Relaxed crystal structures

Cu2ZrSe3 (C2/m), relaxed in r2SCAN+rVV10:
{"group": "C2/m", "cell": {"a": 19.14, "b": 3.858, "c": 6.786, "beta": 96.62}, "sites": [["Cu", "4i", 0.0453, 0, 0.1604], ["Cu", "4i", 0.2905, 0, 0.5618], ["Zr", "4i", 0.3531, 0, 0.9569], ["Se", "4i", 0.083, 0, 0.8265], ["Se", "4i", 0.2454, 0, 0.2186], ["Se", "4i", 0.4166, 0, 0.6426]]}

NaPt2Se3 (P63mc), relaxed in r2SCAN+rVV10:
{"group": "P6_3mc", "cell": {"a": 7.383, "c": 11.312}, "sites": [["Na", "2a", 0, 0, 0], ["Na", "2b", "1/3", "2/3", 0.1231], ["Pt", "2b", "1/3", "2/3", 0.8073], ["Pt", "6c", 0.1659, 0.8341, 0.3147], ["Se", "6c", 0.1603, 0.8397, 0.7011], ["Se", "6c", 0.4988, 0.5012, 0.4232]]}

Na2HfSe3 (C2/m), relaxed in r2SCAN+rVV10:
{"group": "C2/m", "cell": {"a": 6.881, "b": 11.932, "c": 7.182, "beta": 108.82}, "sites": [["Na", "2a", 0, 0, 0], ["Na", "2d", 0, 0.5, 0.5], ["Na", "4g", 0, 0.3431, 0], ["Hf", "4h", 0, 0.1686, 0.5], ["Se", "4i", 0.2153, 0, 0.7229], ["Se", "8j", 0.244, 0.1801, 0.2747]]}

Li2HfSe3 (C2/m), relaxed in r2SCAN+rVV10:
{"group": "C2/m", "cell": {"a": 6.645, "b": 11.505, "c": 6.709, "beta": 109.38}, "sites": [["Li", "2a", 0, 0, 0], ["Li", "2d", 0, 0.5, 0.5], ["Li", "4g", 0, 0.3325, 0], ["Hf", "4h", 0, 0.1669, 0.5], ["Se", "4i", 0.2362, 0, 0.7447], ["Se", "8j", 0.247, 0.1722, 0.2581]]}
